Relaxed surfaces of Pd8NbTi (R-3m)

Miller indices refer to the conventional cell with roughly a = 5.5 Å, c = 68.1 Å. A slab's termination, or an adsorbate's site, needn't be the most stable one. Unless it was free, the lattice is the bulk crystal's, which may come from another functional.

A (0001) slab (4 Nb, 32 Pd and 4 Ti atoms), relaxed in RPBE:
40
Lattice="5.6261 0 0 -2.813 4.8723 0 0 0 35.4552" pbc="T T F"
Pd 0 0 7.392
Pd 2.813 0.017 7.449
Pd 1.421 2.428 7.449
Pd 4.205 2.428 7.449
Nb 2.813 1.624 9.554
Pd 0 1.632 9.762
Pd -1.4 4.056 9.762
Pd 1.4 4.056 9.762
Ti 0 3.248 11.865
Pd 1.414 0.816 12.008
Pd 4.212 0.816 12.008
Pd 2.813 3.24 12.008
Ti 2.813 1.624 14.201
Pd 0 1.622 14.289
Pd -1.409 4.062 14.289
Pd 1.409 4.062 14.289
Nb 0 0 16.604
Pd 2.813 0.012 16.567
Pd 1.417 2.43 16.567
Pd 4.209 2.43 16.567
Pd 0 1.612 18.888
Nb 2.813 1.624 18.851
Pd -1.417 4.066 18.888
Pd 1.417 4.066 18.888
Pd 2.813 0.003 21.167
Pd 1.409 2.435 21.167
Pd 4.217 2.435 21.167
Ti 0 0 21.254
Pd 1.399 0.808 23.447
Pd 4.227 0.808 23.447
Pd 2.813 3.256 23.447
Ti 0 3.248 23.591
Pd -1.4 2.44 25.693
Pd 1.4 2.44 25.693
Pd 0 4.864 25.693
Nb 0 0 25.901
Pd 0 1.607 28.006
Pd -1.421 4.069 28.006
Pd 1.421 4.069 28.006
Pd 2.813 1.624 28.063

A (0001) slab with H added as an adsorbate (1 H, 4 Nb, 32 Pd and 4 Ti atoms), relaxed in RPBE with the first 32 atoms held:
41
Lattice="5.6261 0 0 -2.813 4.8723 0 0 0 35.4552" pbc="T T F"
Pd 0 0 6.142
Pd 2.813 0.017 6.199
Pd 1.421 2.428 6.199
Pd 4.205 2.428 6.199
Nb 2.813 1.624 8.304
Pd 0 1.632 8.512
Pd -1.4 4.056 8.512
Pd 1.4 4.056 8.512
Ti 0 3.248 10.615
Pd 1.414 0.816 10.758
Pd 4.212 0.816 10.758
Pd 2.813 3.24 10.758
Pd 0 1.622 13.039
Ti 2.813 1.624 12.951
Pd -1.409 4.062 13.039
Pd 1.409 4.062 13.039
Pd 2.813 0.012 15.317
Pd 1.417 2.43 15.317
Pd 4.209 2.43 15.317
Nb 0 0 15.354
Pd 0 1.612 17.638
Nb 2.813 1.624 17.601
Pd -1.417 4.066 17.638
Pd 1.417 4.066 17.638
Pd 2.813 0.003 19.917
Pd 1.409 2.435 19.917
Pd 4.217 2.435 19.917
Ti 0 0 20.004
Pd 1.399 0.808 22.197
Pd 4.227 0.808 22.197
Pd 2.813 3.256 22.197
Ti 0 3.248 22.341
Pd 2.813 0.006 24.447
Pd -1.398 2.455 24.439
Pd 1.397 2.455 24.439
Nb 0 0.015 24.627
Pd 0 1.584 26.737
Pd -1.412 4.053 26.768
Pd 1.413 4.053 26.768
Pd 2.813 1.573 26.866
H 2.814 3.193 27.606

A (0001) slab with H added as an adsorbate (1 H, 4 Nb, 32 Pd and 4 Ti atoms), relaxed in RPBE with the first 32 atoms held:
41
Lattice="5.6261 0 0 -2.813 4.8723 0 0 0 35.4552" pbc="T T F"
Pd 0 0 6.142
Pd 2.813 0.017 6.199
Pd 1.421 2.428 6.199
Pd 4.205 2.428 6.199
Nb 2.813 1.624 8.304
Pd 0 1.632 8.512
Pd -1.4 4.056 8.512
Pd 1.4 4.056 8.512
Ti 0 3.248 10.615
Pd 1.414 0.816 10.758
Pd 4.212 0.816 10.758
Pd 2.813 3.24 10.758
Pd 0 1.622 13.039
Ti 2.813 1.624 12.951
Pd -1.409 4.062 13.039
Pd 1.409 4.062 13.039
Pd 2.813 0.012 15.317
Pd 1.417 2.43 15.317
Pd 4.209 2.43 15.317
Nb 0 0 15.354
Pd 0 1.612 17.638
Nb 2.813 1.624 17.601
Pd -1.417 4.066 17.638
Pd 1.417 4.066 17.638
Pd 2.813 0.003 19.917
Pd 1.409 2.435 19.917
Pd 4.217 2.435 19.917
Ti 0 0 20.004
Pd 1.399 0.808 22.197
Pd 4.227 0.808 22.197
Pd 2.813 3.256 22.197
Ti 0 3.248 22.341
Pd -1.398 2.441 24.441
Pd 1.398 2.441 24.441
Pd 0 4.862 24.441
Nb -2.812 4.872 24.606
Pd 0 1.604 26.783
Pd 2.813 1.624 26.816
Pd -1.423 4.07 26.784
Pd 1.424 4.07 26.783
H -2.812 4.872 27.698

A (0001) slab with H added as an adsorbate (1 H, 4 Nb, 32 Pd and 4 Ti atoms), relaxed in RPBE with the first 32 atoms held:
41
Lattice="5.6261 0 0 -2.813 4.8723 0 0 0 35.4552" pbc="T T F"
Pd 0 0 6.142
Pd 2.813 0.017 6.199
Pd 1.421 2.428 6.199
Pd 4.205 2.428 6.199
Nb 2.813 1.624 8.304
Pd 0 1.632 8.512
Pd -1.4 4.056 8.512
Pd 1.4 4.056 8.512
Ti 0 3.248 10.615
Pd 1.414 0.816 10.758
Pd 4.212 0.816 10.758
Pd 2.813 3.24 10.758
Pd 0 1.622 13.039
Ti 2.813 1.624 12.951
Pd -1.409 4.062 13.039
Pd 1.409 4.062 13.039
Pd 2.813 0.012 15.317
Pd 1.417 2.43 15.317
Pd 4.209 2.43 15.317
Nb 0 0 15.354
Pd 0 1.612 17.638
Nb 2.813 1.624 17.601
Pd -1.417 4.066 17.638
Pd 1.417 4.066 17.638
Pd 2.813 0.003 19.917
Pd 1.409 2.435 19.917
Pd 4.217 2.435 19.917
Ti 0 0 20.004
Pd 1.399 0.808 22.197
Pd 4.227 0.808 22.197
Pd 2.813 3.256 22.197
Ti 0 3.248 22.341
Pd 1.393 2.435 24.439
Pd -0.008 4.861 24.439
Pd -1.394 2.444 24.451
Nb 2.811 4.871 24.607
Pd 1.453 4.087 26.721
Pd 0.047 1.618 26.79
Pd 2.808 1.621 26.839
Pd -1.388 4.104 26.79
H 4.174 2.41 27.547

A (0001) slab with H added as an adsorbate (1 H, 4 Nb, 32 Pd and 4 Ti atoms), relaxed in RPBE with the first 32 atoms held:
41
Lattice="5.6261 0 0 -2.813 4.8723 0 0 0 35.4552" pbc="T T F"
Pd 0 0 6.142
Pd 2.813 0.017 6.199
Pd 1.421 2.428 6.199
Pd 4.205 2.428 6.199
Nb 2.813 1.624 8.304
Pd 0 1.632 8.512
Pd -1.4 4.056 8.512
Pd 1.4 4.056 8.512
Ti 0 3.248 10.615
Pd 1.414 0.816 10.758
Pd 4.212 0.816 10.758
Pd 2.813 3.24 10.758
Pd 0 1.622 13.039
Ti 2.813 1.624 12.951
Pd -1.409 4.062 13.039
Pd 1.409 4.062 13.039
Pd 2.813 0.012 15.317
Pd 1.417 2.43 15.317
Pd 4.209 2.43 15.317
Nb 0 0 15.354
Pd 0 1.612 17.638
Nb 2.813 1.624 17.601
Pd -1.417 4.066 17.638
Pd 1.417 4.066 17.638
Pd 2.813 0.003 19.917
Pd 1.409 2.435 19.917
Pd 4.217 2.435 19.917
Ti 0 0 20.004
Pd 1.399 0.808 22.197
Pd 4.227 0.808 22.197
Pd 2.813 3.256 22.197
Ti 0 3.248 22.341
Pd -1.387 2.448 24.451
Pd 1.387 2.448 24.451
Pd 0 4.849 24.451
Nb 0 0 24.651
Pd 0 1.61 26.757
Pd -1.419 4.067 26.757
Pd 1.419 4.067 26.757
Pd 2.813 1.624 26.854
H 2.813 1.624 28.391

A (0001) slab with OH added as an adsorbate (1 H, 4 Nb, 1 O, 32 Pd and 4 Ti atoms), relaxed in RPBE with the first 32 atoms held:
42
Lattice="5.6261 0 0 -2.813 4.8723 0 0 0 35.4552" pbc="T T F"
Pd 0 0 6.142
Pd 2.813 0.017 6.199
Pd 1.421 2.428 6.199
Pd 4.205 2.428 6.199
Nb 2.813 1.624 8.304
Pd 0 1.632 8.512
Pd -1.4 4.056 8.512
Pd 1.4 4.056 8.512
Ti 0 3.248 10.615
Pd 1.414 0.816 10.758
Pd 4.212 0.816 10.758
Pd 2.813 3.24 10.758
Pd 0 1.622 13.039
Ti 2.813 1.624 12.951
Pd -1.409 4.062 13.039
Pd 1.409 4.062 13.039
Pd 2.813 0.012 15.317
Pd 1.417 2.43 15.317
Pd 4.209 2.43 15.317
Nb 0 0 15.354
Pd 0 1.612 17.638
Nb 2.813 1.624 17.601
Pd -1.417 4.066 17.638
Pd 1.417 4.066 17.638
Pd 2.813 0.003 19.917
Pd 1.409 2.435 19.917
Pd 4.217 2.435 19.917
Ti 0 0 20.004
Pd 1.399 0.808 22.197
Pd 4.227 0.808 22.197
Pd 2.813 3.256 22.197
Ti 0 3.248 22.341
Pd -1.396 2.457 24.446
Pd 1.4 2.472 24.422
Pd 2.775 0.031 24.5
Nb 0.022 0.019 24.606
Pd 0.053 1.584 26.692
Pd 1.453 4.055 26.67
Pd -1.372 4.037 26.774
Pd 2.849 1.548 26.963
O 3.537 2.893 28.488
H 2.783 3.333 28.92

A (0001) slab with OH added as an adsorbate (1 H, 4 Nb, 1 O, 32 Pd and 4 Ti atoms), relaxed in RPBE with the first 32 atoms held:
42
Lattice="5.6261 0 0 -2.813 4.8723 0 0 0 35.4552" pbc="T T F"
Pd 0 0 6.142
Pd 2.813 0.017 6.199
Pd 1.421 2.428 6.199
Pd 4.205 2.428 6.199
Nb 2.813 1.624 8.304
Pd 0 1.632 8.512
Pd -1.4 4.056 8.512
Pd 1.4 4.056 8.512
Ti 0 3.248 10.615
Pd 1.414 0.816 10.758
Pd 4.212 0.816 10.758
Pd 2.813 3.24 10.758
Pd 0 1.622 13.039
Ti 2.813 1.624 12.951
Pd -1.409 4.062 13.039
Pd 1.409 4.062 13.039
Pd 2.813 0.012 15.317
Pd 1.417 2.43 15.317
Pd 4.209 2.43 15.317
Nb 0 0 15.354
Pd 0 1.612 17.638
Nb 2.813 1.624 17.601
Pd -1.417 4.066 17.638
Pd 1.417 4.066 17.638
Pd 2.813 0.003 19.917
Pd 1.409 2.435 19.917
Pd 4.217 2.435 19.917
Ti 0 0 20.004
Pd 1.399 0.808 22.197
Pd 4.227 0.808 22.197
Pd 2.813 3.256 22.197
Ti 0 3.248 22.341
Pd 1.406 2.437 24.42
Pd -1.406 2.468 24.464
Pd -0.027 4.856 24.464
Nb -2.804 4.867 24.612
Pd 0.038 1.575 26.7
Pd 1.468 4.052 26.7
Pd 2.849 1.604 26.83
Pd -1.357 4.032 26.81
O -1.477 4.101 28.817
H -2.275 4.562 29.133
